Relaxed point defects in ScNbO4 (P2/c)

Each is one defect in a periodic cell, named by the atoms that it adds and removes. Nearby atoms may have rearranged, and its site needn't be the most stable one. Unless it was free, the lattice is the bulk crystal's, which may come from another functional.

W in place of one Nb atom (Nb39O160Sc40W, charge -1), loosely relaxed in r2SCAN:
240
Lattice="-14.5506 0 5.1156 -9.5558 -11.3769 -5.0761 9.5558 -11.3769 5.0761" pbc="T T T"
Sc -9.603 -10.344 -3.811
O -10.725 -12.003 -2.991
O -5.875 -12.021 -3.046
O -5.909 -9.159 -3.016
O -6.127 -14.824 -2.868
O -10.954 -9.13 -2.849
O -8.253 -13.612 -2.211
O -8.42 -7.811 -2.166
O -13.291 -10.753 -2.062
O -8.464 -10.685 -2.104
Nb -7.213 -9.385 -1.471
Sc -4.795 -18.111 -1.265
Nb -12.034 -15.278 -1.259
Nb -7.209 -15.278 -1.265
Nb -2.376 -15.288 -1.256
Sc -9.597 -12.373 -1.263
Sc -4.845 -12.338 -1.259
Sc -4.765 -6.719 -1.268
Sc -14.439 -12.428 -1.246
Nb -12.038 -9.586 -1.245
Sc -9.708 -6.639 -1.195
O -10.765 -16.437 -0.452
O -5.947 -16.441 -0.455
O -1.1 -16.448 -0.457
O -20.382 -10.765 -0.466
O -5.924 -10.69 -0.525
O -1.108 -10.743 -0.468
O -5.931 -5.056 -0.485
O -1.131 -5.058 -0.471
O -15.581 -10.75 -0.446
O -10.755 -10.729 -0.444
O -6.165 -7.89 -0.374
O -6.162 -19.313 -0.315
O -1.316 -19.332 -0.297
O -15.783 -13.651 -0.289
O -10.973 -13.612 -0.323
O -6.155 -13.631 -0.315
O -1.339 -13.619 -0.339
O -15.793 -7.934 -0.313
O -10.997 -7.935 -0.285
O -1.314 -7.938 -0.321
O -1.337 -2.251 -0.329
O -3.492 -20.5 0.318
O -13.116 -14.82 0.338
O -8.301 -14.82 0.331
O -3.463 -14.826 0.337
O -17.921 -9.125 0.319
O -13.132 -9.12 0.347
O -3.479 -9.112 0.299
O -3.487 -3.44 0.313
O -18.112 -12.06 0.415
O -8.245 -9.121 0.38
O -3.677 -6.309 0.448
O -8.515 -17.69 0.462
O -3.694 -17.695 0.462
O -22.984 -12.003 0.499
O -13.325 -12.002 0.473
O -8.52 -12.003 0.475
O -3.694 -11.998 0.458
O -13.338 -6.308 0.482
O -8.532 -6.287 0.503
Sc -19.195 -10.432 1.236
Sc -4.919 -10.323 1.185
Sc -4.832 -21.717 1.28
Nb -2.428 -18.854 1.278
Nb -7.257 -18.846 1.282
Sc 0.039 -16.109 1.264
Sc -14.474 -16.046 1.3
Sc -9.663 -16.031 1.286
Sc -4.842 -16.025 1.275
Nb -21.717 -13.165 1.302
Nb -16.889 -13.195 1.325
Nb -12.05 -13.157 1.282
Nb -7.249 -13.158 1.27
Nb -2.426 -13.156 1.257
Sc -14.482 -10.342 1.29
Sc -9.611 -10.297 1.269
Sc -0.012 -10.33 1.263
Nb -16.885 -7.475 1.281
Nb -12.08 -7.463 1.31
Nb -7.295 -7.519 1.255
Nb -2.42 -7.48 1.267
Sc -4.853 -4.665 1.271
Sc -9.648 -4.619 1.318
Sc -0.024 -4.647 1.265
Nb -7.244 -1.782 1.278
Nb -2.426 -1.794 1.27
W 2.412 -19.061 1.415
O 3.581 -17.805 2.056
O -15.606 -17.703 2.139
O -10.818 -17.699 2.088
O -5.989 -17.689 2.092
O -1.224 -17.662 2.116
O -15.617 -12.014 2.1
O -10.804 -11.992 2.1
O -5.999 -11.995 2.094
O -1.159 -12.001 2.073
O 3.663 -12.007 2.075
O -15.633 -6.305 2.096
O -10.816 -6.302 2.118
O -5.99 -6.334 2.057
O -1.162 -6.312 2.077
O 3.656 -6.317 2.079
O -5.984 -0.624 2.098
O -11.001 -20.502 2.234
O -6.194 -20.498 2.217
O -11.015 -14.81 2.234
O -6.199 -14.814 2.23
O -1.361 -14.818 2.212
O 3.437 -14.839 2.2
O -15.833 -9.117 2.236
O -11.016 -9.115 2.244
O -1.375 -9.125 2.211
O 3.45 -9.122 2.22
O -6.192 -3.437 2.231
O -1.385 -3.441 2.213
O -15.838 -14.833 2.253
O -6.172 -9.096 2.265
O -11.018 -3.418 2.253
O -13.186 -19.34 2.848
O -8.347 -19.319 2.87
O -3.531 -19.316 2.872
O -17.993 -13.627 2.901
O -13.157 -13.628 2.879
O -8.342 -13.628 2.873
O -3.515 -13.606 2.864
O 1.32 -13.609 2.866
O -17.96 -7.926 2.891
O -13.169 -7.938 2.895
O -8.344 -7.93 2.895
O -3.506 -7.93 2.862
O 1.298 -7.94 2.853
O -8.339 -2.264 2.862
O -3.524 -2.252 2.863
O -8.548 -22.134 2.994
O -13.358 -16.451 3.023
O -18.194 -16.441 3.041
O -8.557 -16.448 3.016
O -3.743 -16.425 3.012
O 1.059 -16.402 3.046
O -18.134 -10.775 2.997
O -13.372 -10.749 3.021
O -8.543 -10.741 3.023
O -3.748 -10.737 2.977
O 1.092 -10.746 2.995
O -18.216 -5.058 3.008
O -13.379 -5.056 3.014
O -8.557 -5.055 3.04
O -3.739 -5.061 2.997
O 1.083 -5.06 2.994
Nb -7.283 -20.973 3.802
Nb -12.053 -20.924 3.838
Sc -9.747 -18.13 3.839
Sc -4.88 -18.096 3.823
Nb -12.113 -15.272 3.834
Nb -7.301 -15.278 3.816
Nb 2.35 -15.263 3.813
Nb -2.468 -15.248 3.787
Sc -14.516 -12.418 3.833
Sc -9.696 -12.408 3.823
Sc -4.885 -12.389 3.816
Sc -0.062 -12.414 3.806
Sc 4.767 -12.413 3.805
Nb -16.928 -9.584 3.837
Nb -12.104 -9.592 3.83
Nb -7.279 -9.58 3.84
Nb -2.489 -9.602 3.794
Nb 2.355 -9.587 3.809
Nb 7.164 -9.582 3.806
Sc -14.531 -6.718 3.83
Sc -9.695 -6.727 3.845
Sc -4.905 -6.739 3.784
Sc -0.067 -6.733 3.811
Nb -16.948 -3.897 3.834
Nb -12.114 -3.901 3.838
Nb -7.273 -3.902 3.834
Sc -9.714 -1.068 3.792
Sc -14.441 -18.118 3.919
O -10.84 -16.427 4.632
O -6.039 -16.435 4.639
O 3.614 -10.751 4.625
O 8.42 -10.757 4.612
O -1.207 -10.748 4.611
O -6.027 -5.081 4.642
O -11.138 -19.286 4.743
O -1.241 -16.383 4.689
O -10.846 -10.75 4.65
O -6.021 -10.741 4.66
O -10.856 -5.061 4.656
O -11.055 -13.624 4.783
O -6.244 -13.62 4.774
O -1.423 -13.611 4.762
O 3.408 -13.623 4.763
O -11.059 -7.94 4.79
O -6.234 -7.933 4.797
O -1.422 -7.94 4.763
O -11.068 -2.256 4.777
O -13.205 -14.817 5.428
O -8.391 -14.819 5.423
O -3.574 -14.79 5.402
O 1.262 -14.8 5.414
O -13.197 -9.127 5.431
O -8.38 -9.122 5.431
O -3.56 -9.13 5.402
O 1.255 -9.121 5.399
O -8.377 -3.455 5.426
O -13.215 -3.435 5.424
O -13.157 -20.513 5.525
O 1.051 -11.999 5.535
O 5.867 -12.004 5.539
O -3.782 -6.315 5.527
O -13.405 -17.782 5.65
O -8.625 -17.709 5.566
O -13.412 -12.003 5.566
O -8.595 -12 5.562
O -3.775 -11.98 5.554
O -13.42 -6.31 5.56
O -8.594 -6.314 5.578
Sc -9.753 -16.031 6.349
Sc -0.102 -10.34 6.339
Nb -2.531 -7.473 6.342
Sc -4.922 -16.008 6.357
Nb -12.151 -13.164 6.375
Nb -7.327 -13.158 6.369
Nb -2.53 -13.163 6.353
Sc -9.738 -10.329 6.375
Sc -4.905 -10.319 6.399
Nb -12.16 -7.471 6.377
Nb -7.313 -7.46 6.394
Sc -9.742 -4.648 6.385
O -1.253 -12.001 7.15
O -6.064 -12.001 7.185
O -6.291 -14.813 7.32
O -6.295 -9.13 7.329
O -8.429 -13.623 7.965
O -3.615 -13.623 7.954
O -8.424 -7.935 7.981
O -8.644 -10.75 8.109
O -3.82 -10.714 8.144
Sc -4.959 -12.404 8.916

Hf in place of one Nb atom (HfNb15O64Sc16, charge +1), loosely relaxed in r2SCAN:
96
Lattice="9.6426 -5.6885 -0.0158 -9.6426 -5.6885 0.0158 0.1735 -5.6885 -10.1837" pbc="T T T"
O -3.286 -14.819 -9.869
O -3.349 -9.117 -9.865
O 1.508 -9.126 -9.884
O 1.185 -11.966 -9.783
O 6.135 -11.988 -9.764
O -3.488 -12.024 -9.745
O 1.278 -6.353 -9.69
O 1.973 -15.083 -9.391
Sc -4.612 -10.458 -8.957
Sc 0.095 -16.146 -8.859
Nb -2.209 -13.184 -8.907
Hf 2.563 -12.989 -8.916
Sc 0.137 -10.341 -8.942
Sc 4.99 -10.341 -8.89
Nb -2.306 -7.496 -8.908
Nb 2.564 -7.514 -8.915
O -6.492 -9.398 -8.426
O -5.792 -12.043 -8.124
O -1.009 -11.989 -8.067
O -1.027 -6.336 -8.072
O -1.168 -14.805 -7.951
O 3.943 -11.967 -8.048
O -1.23 -9.131 -7.947
O 3.618 -9.127 -7.948
O -3.424 -7.987 -7.338
O 1.46 -7.962 -7.319
O 6.303 -7.938 -7.348
O 1.526 -13.586 -7.234
O -3.574 -10.759 -7.195
O 1.292 -10.769 -7.216
O 6.124 -10.742 -7.175
O 1.183 -5.088 -7.119
Nb -2.295 -9.617 -6.362
Nb 2.527 -9.596 -6.362
Nb 7.36 -9.56 -6.371
Sc 0.087 -6.777 -6.357
Sc 4.918 -6.73 -6.395
Sc 0.123 -12.375 -6.34
Nb -7.315 -9.538 -6.268
Sc -4.686 -6.7 -6.339
O -5.875 -10.657 -5.667
O -1.024 -10.736 -5.513
O 3.799 -10.73 -5.533
O -1.056 -5.068 -5.55
O -1.236 -13.601 -5.395
O -6.089 -7.951 -5.433
O -1.27 -7.963 -5.418
O 3.538 -7.901 -5.43
O -3.408 -9.118 -4.781
O 1.424 -9.118 -4.765
O 6.259 -9.083 -4.79
O 6.024 -6.286 -4.669
O 1.365 -3.453 -4.71
O 1.238 -11.987 -4.598
O -3.583 -6.311 -4.611
O 1.187 -6.296 -4.635
Sc 4.979 -10.357 -3.858
Sc -4.786 -10.329 -3.873
Sc 0.097 -10.33 -3.759
Nb -7.121 -7.451 -3.786
Nb -2.345 -7.514 -3.816
Nb 2.433 -7.451 -3.846
Nb 7.298 -7.426 -3.832
Sc -0.026 -4.669 -3.791
O 3.716 -6.298 -3.051
O -1.069 -11.977 -2.979
O -5.876 -6.297 -2.997
O -1.106 -6.312 -3.021
O -6.114 -9.118 -2.867
O -1.281 -9.119 -2.851
O 3.589 -9.141 -2.937
O -1.307 -3.395 -2.859
O 6.191 -7.912 -2.252
O -3.419 -7.962 -2.214
O 1.4 -7.95 -2.198
O 1.416 -2.212 -2.218
O -3.634 -5.068 -2.083
O 1.154 -5.04 -2.116
O 5.977 -5.046 -2.135
O 1.186 -10.656 -1.965
Nb 2.625 -9.538 -1.364
Nb -2.393 -9.617 -1.27
Sc -4.777 -6.777 -1.275
Sc -0.003 -6.699 -1.293
Sc 4.831 -6.686 -1.307
Nb -2.408 -3.872 -1.276
Nb 2.426 -3.907 -1.286
Sc 0.036 -1.042 -1.251
O -5.875 -5.09 -0.512
O -1.17 -5.054 -0.474
O -1.115 -10.759 -0.437
O 3.429 -7.898 -0.414
O 3.661 -5.08 -0.432
O -1.263 -7.987 -0.293
O 3.494 -2.273 -0.328
O -1.349 -2.25 -0.299

Hf in place of one Nb atom (HfNb15O64Sc16, charge +3), loosely relaxed in r2SCAN:
96
Lattice="9.6426 -5.6885 -0.0158 -9.6426 -5.6885 0.0158 0.1735 -5.6885 -10.1837" pbc="T T T"
O -3.262 -14.766 -9.902
O 1.445 -14.839 -9.932
O 1.503 -9.161 -9.898
O -3.328 -9.117 -9.844
O 1.28 -6.331 -9.753
O -3.479 -12.015 -9.744
O 6.022 -11.98 -9.704
Sc 5.001 -10.21 -9.016
Sc 0.112 -16.073 -8.908
Hf 2.618 -13.613 -8.884
Nb -2.185 -13.148 -8.922
Sc -4.629 -10.422 -8.94
Sc -0.019 -10.079 -8.938
Nb 2.547 -7.475 -8.948
Nb -2.339 -7.433 -8.887
O 2.317 -11.396 -8.515
O -0.819 -11.974 -8.226
O -5.82 -12.039 -8.098
O 3.665 -11.885 -8.147
O -1.05 -6.294 -8.082
O -1.198 -14.79 -7.956
O -5.964 -9.207 -7.897
O 3.639 -9.098 -7.948
O -1.271 -9.03 -7.898
O 1.516 -10.919 -7.396
O 1.408 -8.048 -7.382
O 6.339 -7.91 -7.355
O 1.425 -13.761 -7.282
O -3.422 -7.917 -7.301
O -3.529 -10.771 -7.21
O 6.016 -10.738 -7.235
O 1.272 -5.142 -7.194
Sc 0.076 -12.545 -6.385
Nb 7.305 -9.611 -6.403
Sc 0.077 -6.773 -6.385
Sc 4.988 -6.685 -6.399
Nb -7.194 -9.662 -6.263
Nb -2.333 -9.595 -6.326
Nb 2.687 -9.367 -6.263
Sc -4.731 -6.703 -6.294
O -0.979 -10.759 -5.673
O 3.772 -10.737 -5.556
O -1.064 -5.075 -5.578
O -5.852 -10.777 -5.531
O -1.286 -7.963 -5.407
O 8.39 -7.991 -5.397
O -6.11 -7.941 -5.415
O 3.598 -7.892 -5.4
O -3.428 -9.133 -4.761
O 1.375 -9.09 -4.831
O 6.223 -9.128 -4.807
O 1.205 -12.013 -4.709
O 1.186 -6.301 -4.653
O 6.055 -6.297 -4.652
O 1.418 -3.469 -4.725
O -3.642 -6.306 -4.639
Sc 0.055 -10.375 -3.868
Sc -4.779 -10.361 -3.792
Sc 4.91 -10.336 -3.794
Nb -2.407 -7.512 -3.844
Nb 7.275 -7.49 -3.824
Nb -7.171 -7.443 -3.812
Nb 2.395 -7.433 -3.758
Sc -0.004 -4.623 -3.837
O -1.16 -6.271 -3.074
O -1.108 -11.991 -3.03
O -5.908 -6.302 -2.989
O 3.701 -6.309 -3.007
O -6.124 -9.111 -2.874
O -1.266 -9.095 -2.874
O 3.459 -9.146 -2.948
O -1.297 -3.414 -2.816
O -3.444 -7.964 -2.242
O 6.182 -7.968 -2.228
O 1.342 -7.936 -2.218
O 1.372 -2.262 -2.246
O 1.15 -10.783 -2.139
O -3.65 -5.081 -2.058
O 1.13 -5.135 -2.058
O 5.99 -5.077 -2.092
Sc -0.152 -6.749 -1.464
Nb 2.448 -9.656 -1.349
Nb -2.361 -9.62 -1.304
Sc -4.801 -6.781 -1.265
Sc 4.808 -6.738 -1.274
Nb -2.411 -3.898 -1.253
Nb 2.406 -3.912 -1.332
Sc -0.015 -1.077 -1.288
O -1.157 -10.805 -0.455
O -5.972 -5.109 -0.461
O -1.089 -5.083 -0.459
O 3.651 -5.072 -0.484
O 3.459 -7.992 -0.422
O -1.289 -7.963 -0.331
O 3.486 -2.302 -0.312
O -1.328 -2.306 -0.229

Hf in place of one Nb atom (HfNb15O64Sc16, charge +2, atomic moments summing to 0.9 μB), loosely relaxed in r2SCAN:
96
Lattice="9.6426 -5.6885 -0.0158 -9.6426 -5.6885 0.0158 0.1735 -5.6885 -10.1837" pbc="T T T"
O -3.284 -14.812 -9.87
O 1.444 -14.718 -9.924
O 1.472 -9.047 -9.944
O 6.118 -11.991 -9.774
O -3.299 -9.136 -9.836
O -3.518 -12.015 -9.747
O 1.317 -6.256 -9.749
Sc 4.997 -10.337 -8.95
Sc 0.011 -10.092 -9.01
Nb 2.548 -7.45 -8.954
Sc 0.143 -15.994 -8.911
Nb -2.251 -13.16 -8.911
Sc -4.644 -10.39 -8.923
Nb -2.277 -7.439 -8.898
Hf 2.671 -13.409 -8.84
O 1.652 -11.482 -8.672
O -0.952 -11.961 -8.187
O -5.801 -12.046 -8.09
O 4 -12.049 -8.148
O -1.014 -6.279 -8.098
O 3.581 -9.175 -8.017
O -1.182 -14.766 -7.923
O -5.986 -9.178 -7.91
O -1.211 -9.036 -7.886
O 1.321 -10.899 -7.402
O 1.438 -8.001 -7.38
O 1.445 -13.747 -7.25
O -3.357 -7.931 -7.315
O 6.305 -7.927 -7.331
O -3.535 -10.757 -7.197
O 6.094 -10.746 -7.196
O 1.271 -5.13 -7.2
Sc 0.051 -12.53 -6.412
Nb 7.34 -9.598 -6.367
Sc 0.085 -6.76 -6.385
Sc 4.988 -6.673 -6.382
Nb -7.184 -9.643 -6.297
Nb -2.299 -9.594 -6.337
Nb 2.666 -9.427 -6.32
Sc -4.693 -6.744 -6.325
O -1.007 -10.775 -5.616
O 3.768 -10.767 -5.592
O -1.03 -5.069 -5.552
O -5.85 -10.78 -5.539
O -6.082 -7.961 -5.401
O -1.267 -7.962 -5.397
O 3.604 -7.957 -5.446
O 8.392 -7.969 -5.379
O 1.382 -9.127 -4.863
O -3.417 -9.126 -4.77
O 6.232 -9.128 -4.78
O 1.202 -12.015 -4.719
O 1.207 -6.325 -4.655
O 1.435 -3.487 -4.725
O -3.613 -6.299 -4.614
O 6.052 -6.302 -4.633
Sc 0.06 -10.371 -3.843
Sc -4.78 -10.343 -3.81
Sc 4.888 -10.347 -3.817
Nb -7.178 -7.452 -3.836
Nb -2.402 -7.518 -3.832
Nb 2.423 -7.471 -3.788
Nb 7.284 -7.483 -3.805
Sc 0.034 -4.643 -3.804
O -1.129 -6.298 -3.055
O -1.092 -12.001 -2.997
O -5.917 -6.309 -3.005
O 3.708 -6.323 -3.036
O 3.463 -9.152 -2.928
O -6.123 -9.119 -2.862
O -1.273 -9.108 -2.848
O -1.3 -3.434 -2.828
O 1.338 -7.94 -2.261
O 1.365 -2.263 -2.271
O -3.449 -7.962 -2.227
O 6.193 -7.964 -2.212
O 1.158 -10.759 -2.115
O -3.669 -5.074 -2.074
O 5.979 -5.071 -2.107
O 1.14 -5.136 -2.015
Sc -0.134 -6.787 -1.434
Nb -2.383 -9.628 -1.273
Nb 2.432 -9.605 -1.291
Sc -4.817 -6.759 -1.279
Sc 4.809 -6.73 -1.293
Nb -2.419 -3.913 -1.264
Nb 2.423 -3.897 -1.314
Sc 0.025 -1.065 -1.269
O -5.975 -5.081 -0.45
O -1.109 -5.115 -0.486
O 3.641 -5.08 -0.463
O -1.138 -10.79 -0.444
O 3.461 -7.956 -0.419
O -1.327 -7.966 -0.314
O 3.478 -2.267 -0.332
O -1.296 -2.327 -0.242

Hf in place of one Nb atom (HfNb39O160Sc40, charge -1), relaxed in r2SCAN:
240
Lattice="-14.5506 0 5.1156 -9.5558 -11.3769 -5.0761 9.5558 -11.3769 5.0761" pbc="T T T"
Nb -7.167 -13.167 -3.807
Sc -9.567 -10.329 -3.801
O -10.726 -12.002 -2.983
O -5.903 -12.008 -2.999
O -6.117 -14.817 -2.853
O -10.947 -9.132 -2.848
O -6.102 -9.132 -2.836
O -8.263 -13.636 -2.215
O -13.295 -10.759 -2.063
O -8.473 -10.772 -2.07
O -8.281 -7.967 -2.149
Sc -4.801 -18.109 -1.264
Nb -12.032 -15.28 -1.252
Nb -7.212 -15.282 -1.26
Nb -2.403 -15.274 -1.274
Sc -9.62 -12.422 -1.256
Sc -4.808 -12.407 -1.26
Nb -12.032 -9.596 -1.252
Nb -7.232 -9.575 -1.267
Sc -9.611 -6.743 -1.256
Sc -4.82 -6.729 -1.29
Sc -14.442 -12.425 -1.249
O -1.154 -16.438 -0.469
O -1.126 -10.753 -0.459
O -1.116 -5.064 -0.454
O -10.768 -16.442 -0.444
O -5.951 -16.443 -0.447
O -20.412 -10.772 -0.429
O -15.59 -10.759 -0.436
O -10.77 -10.756 -0.437
O -5.953 -10.75 -0.447
O -5.948 -5.055 -0.429
O -6.162 -19.32 -0.31
O -1.352 -19.32 -0.314
O -15.804 -13.631 -0.293
O -10.979 -13.634 -0.295
O -6.161 -13.633 -0.307
O -1.347 -13.626 -0.323
O -15.794 -7.951 -0.296
O -10.983 -7.951 -0.296
O -6.148 -7.948 -0.281
O -1.333 -7.942 -0.317
O -1.328 -2.245 -0.311
O -3.493 -20.506 0.324
O -13.129 -14.813 0.337
O -8.307 -14.816 0.331
O -3.494 -14.81 0.323
O -17.939 -9.132 0.35
O -13.126 -9.129 0.343
O -3.478 -9.127 0.322
O -3.476 -3.436 0.328
O -8.296 -9.139 0.367
O -8.517 -17.693 0.47
O -3.704 -17.69 0.467
O -22.981 -12.008 0.5
O -18.158 -12.002 0.485
O -13.338 -12.007 0.481
O -8.521 -12.013 0.48
O -3.696 -12.002 0.467
O -13.335 -6.316 0.48
O -8.515 -6.316 0.484
O -3.691 -6.31 0.465
Sc -0.005 -16.063 1.247
Sc -4.844 -21.716 1.283
Nb -7.256 -18.853 1.284
Nb -2.439 -18.853 1.278
Hf 2.389 -18.871 1.269
Sc -14.491 -16.026 1.294
Sc -9.669 -16.025 1.291
Sc -4.847 -16.022 1.285
Nb -16.9 -13.162 1.301
Nb -12.076 -13.168 1.299
Nb -7.253 -13.168 1.29
Nb -2.434 -13.167 1.277
Nb 2.389 -13.158 1.269
Sc -19.317 -10.33 1.303
Sc -14.486 -10.339 1.294
Sc -9.662 -10.341 1.296
Sc -4.853 -10.331 1.27
Sc -0.025 -10.334 1.27
Nb -16.889 -7.476 1.299
Nb -12.073 -7.476 1.293
Nb -7.25 -7.479 1.291
Nb -2.435 -7.471 1.27
Nb 2.389 -7.476 1.269
Sc -9.66 -4.648 1.286
Sc -4.838 -4.649 1.283
Sc -0.02 -4.647 1.275
Nb -7.253 -1.791 1.278
Nb -2.429 -1.785 1.277
O -15.638 -17.687 2.112
O -10.814 -17.693 2.094
O -5.994 -17.693 2.097
O -1.192 -17.694 2.105
O 3.702 -17.646 2.11
O -15.634 -12.004 2.113
O -10.815 -12.005 2.111
O -5.994 -12.002 2.1
O -1.17 -12.004 2.086
O 3.651 -11.994 2.083
O -15.625 -6.314 2.111
O -10.812 -6.316 2.108
O -5.991 -6.311 2.106
O -1.169 -6.312 2.087
O 3.649 -6.314 2.082
O -5.991 -0.631 2.096
O -6.204 -20.506 2.234
O -15.854 -14.813 2.249
O -6.206 -14.815 2.242
O -1.386 -14.819 2.222
O 3.445 -14.793 2.226
O -11.022 -9.127 2.249
O -1.381 -9.126 2.225
O 3.44 -9.124 2.223
O -11.022 -3.439 2.246
O -6.2 -3.436 2.24
O -1.378 -3.435 2.232
O -11.028 -14.816 2.251
O -15.836 -9.13 2.253
O -6.196 -9.125 2.255
O -13.181 -19.326 2.859
O -8.346 -19.327 2.873
O -3.534 -19.327 2.873
O -18.001 -13.622 2.888
O -13.174 -13.63 2.885
O -8.351 -13.632 2.882
O -3.528 -13.63 2.871
O 1.297 -13.627 2.863
O -17.976 -7.943 2.892
O -13.167 -7.943 2.888
O -8.345 -7.943 2.891
O -3.528 -7.942 2.863
O 1.293 -7.943 2.86
O -8.349 -2.257 2.873
O -3.525 -2.254 2.87
O -8.559 -22.133 3.014
O -18.213 -16.44 3.032
O -13.381 -16.432 3.006
O -8.559 -16.44 3.011
O -3.741 -16.443 3.011
O 1.084 -16.448 3.005
O -18.2 -10.753 3.03
O -13.38 -10.754 3.025
O -8.558 -10.757 3.026
O -3.741 -10.753 3.004
O 1.082 -10.752 3
O -18.176 -5.061 3.046
O -13.378 -5.066 3.024
O -8.561 -5.065 3.021
O -3.735 -5.066 3.013
O 1.084 -5.068 3.003
Nb -12.098 -20.952 3.844
Nb -7.297 -20.973 3.83
Sc -9.717 -18.12 3.833
Sc -4.887 -18.11 3.827
Nb -12.125 -15.29 3.848
Nb -7.306 -15.285 3.841
Nb -2.468 -15.284 3.813
Nb 2.351 -15.29 3.805
Sc -14.529 -12.421 3.845
Sc -9.708 -12.422 3.839
Sc -4.887 -12.418 3.827
Sc -0.064 -12.422 3.815
Sc 4.756 -12.42 3.809
Nb -16.94 -9.591 3.842
Nb -12.119 -9.593 3.839
Nb -7.296 -9.594 3.839
Nb -2.477 -9.594 3.814
Nb 2.345 -9.594 3.815
Nb 7.166 -9.591 3.812
Sc -14.528 -6.733 3.841
Sc -9.704 -6.734 3.838
Sc -4.886 -6.737 3.827
Sc -0.069 -6.734 3.816
Nb -12.118 -3.905 3.837
Nb -7.298 -3.903 3.83
Sc -9.709 -1.045 3.834
Sc -14.509 -18.106 3.868
Nb -16.927 -3.897 3.851
O -10.858 -16.448 4.649
O -6.032 -16.443 4.642
O -1.215 -16.44 4.642
O -6.032 -10.754 4.65
O -1.215 -10.757 4.627
O 3.606 -10.755 4.628
O 8.427 -10.753 4.624
O -6.038 -5.067 4.64
O -11.049 -19.343 4.725
O -10.856 -10.752 4.654
O -10.857 -5.068 4.65
O -11.07 -13.627 4.791
O -6.245 -13.63 4.783
O -1.422 -13.632 4.772
O 3.401 -13.63 4.768
O -11.066 -7.944 4.793
O -6.245 -7.942 4.791
O -1.428 -7.943 4.762
O -11.066 -2.259 4.792
O -13.227 -20.509 5.414
O -13.219 -14.792 5.427
O -8.388 -14.819 5.431
O -3.568 -14.815 5.411
O 1.254 -14.816 5.403
O -13.214 -9.124 5.431
O -8.393 -9.126 5.428
O -3.578 -9.125 5.398
O 1.249 -9.127 5.404
O -13.212 -3.44 5.43
O -8.396 -3.435 5.421
O -8.58 -17.694 5.549
O -13.475 -17.646 5.543
O 1.042 -12.004 5.543
O 5.861 -12.004 5.541
O -3.782 -6.311 5.548
O -13.424 -11.994 5.571
O -8.603 -12.004 5.568
O -3.779 -12.002 5.554
O -13.422 -6.314 5.572
O -8.604 -6.312 5.567
Sc -9.769 -16.063 6.406
Sc -4.926 -16.022 6.369
Nb -7.339 -13.167 6.377
Nb -2.52 -13.168 6.364
Sc -9.748 -10.334 6.384
Sc -4.921 -10.331 6.383
Sc -0.112 -10.341 6.358
Nb -7.338 -7.471 6.383
Nb -2.523 -7.479 6.362
Sc -9.753 -4.647 6.378
O -6.077 -12.002 7.187
O -1.252 -12.013 7.174
O -6.28 -14.81 7.331
O -6.296 -9.127 7.331
O -1.478 -9.14 7.286
O -8.426 -13.626 7.977
O -3.612 -13.632 7.96
O -8.439 -7.942 7.971
O -8.648 -10.753 8.113
O -3.82 -10.75 8.1
Sc -4.965 -12.407 8.914

Ba in place of one Sc atom (BaNb16O64Sc15, charge -1), loosely relaxed in r2SCAN:
96
Lattice="9.6426 -5.6885 -0.0158 -9.6426 -5.6885 0.0158 0.1735 -5.6885 -10.1837" pbc="T T T"
O 1.527 -9.154 -9.926
O 1.39 -6.462 -9.88
O -3.269 -9.191 -9.828
O 6.432 -9.169 -9.774
O -3.575 -11.997 -9.748
O 6.148 -12 -9.704
O 1.365 -11.9 -9.685
Nb 2.654 -13.119 -8.978
Ba 0.151 -15.788 -8.912
Sc -4.706 -10.333 -8.943
Sc 0.153 -10.3 -8.912
Sc 5.012 -10.333 -8.881
Nb -2.277 -7.528 -8.883
Nb 2.584 -7.529 -8.941
Nb -2.346 -13.119 -8.846
O -5.841 -12 -8.119
O 3.882 -11.997 -8.074
O -1.059 -11.899 -8.139
O -6.125 -9.17 -8.049
O 3.576 -9.191 -7.994
O -1.22 -9.153 -7.898
O -1.084 -6.461 -7.942
O -1.239 -14.378 -7.549
O 1.465 -13.671 -7.419
O 1.429 -8.021 -7.386
O -3.418 -7.997 -7.308
O 6.121 -7.933 -7.346
O -3.589 -10.76 -7.206
O 1.227 -10.821 -7.177
O 6.116 -10.721 -7.153
O 1.412 -5.237 -6.919
Sc 0.002 -12.545 -6.453
Nb 2.482 -9.647 -6.4
Sc 4.887 -6.672 -6.382
Nb -7.115 -9.573 -6.346
Nb -2.328 -9.626 -6.348
Sc 0.129 -6.82 -6.327
Sc -4.67 -6.718 -6.331
Nb 7.304 -9.541 -6.235
O -1.073 -10.804 -5.561
O 3.783 -10.756 -5.558
O -5.822 -10.709 -5.526
O 3.537 -7.928 -5.507
O -1.063 -5.064 -5.507
O -1.251 -7.983 -5.367
O -6.057 -7.924 -5.403
O 8.377 -7.944 -5.247
O -8.243 -9.102 -4.776
O -3.391 -9.104 -4.751
O 1.404 -9.114 -4.84
O 1.183 -12.024 -4.707
O 6.196 -9.079 -4.693
O -3.571 -6.293 -4.616
O 1.185 -6.301 -4.595
O 6.021 -6.282 -4.643
Sc 0.061 -10.342 -3.861
Nb 2.525 -7.416 -3.902
Sc 4.887 -10.382 -3.829
Sc -4.755 -10.29 -3.813
Nb -7.206 -7.46 -3.842
Nb -2.303 -7.46 -3.782
Nb 7.25 -7.415 -3.754
Sc 0.07 -4.652 -3.781
O -1.053 -11.989 -3.045
O 3.579 -9.079 -2.964
O -5.939 -6.293 -3.007
O 3.754 -6.283 -3.013
O -6.119 -9.105 -2.874
O -1.051 -6.335 -2.933
O -1.267 -9.102 -2.849
O -1.27 -3.424 -2.799
O 1.399 -7.944 -2.407
O 1.385 -2.294 -2.273
O -3.451 -7.922 -2.22
O 1.194 -10.752 -2.133
O 6.239 -7.927 -2.148
O -3.651 -5.066 -2.083
O 1.205 -5.114 -2.08
O 5.954 -5.019 -2.115
Nb 2.471 -9.542 -1.422
Nb -2.394 -9.574 -1.279
Sc -4.839 -6.718 -1.293
Sc 4.888 -6.671 -1.273
Nb 2.461 -3.938 -1.293
Sc 0.003 -1.132 -1.312
Sc 0.129 -6.853 -1.189
Nb -2.351 -3.957 -1.24
O -1.28 -10.926 -0.72
O -1.095 -5.133 -0.463
O -5.983 -5.034 -0.488
O 3.721 -5.072 -0.434
O 3.656 -7.932 -0.308
O -1.295 -2.332 -0.253
O 3.552 -2.309 -0.332
O -1.332 -7.982 -0.221
O 1.375 -8.693 -0.089
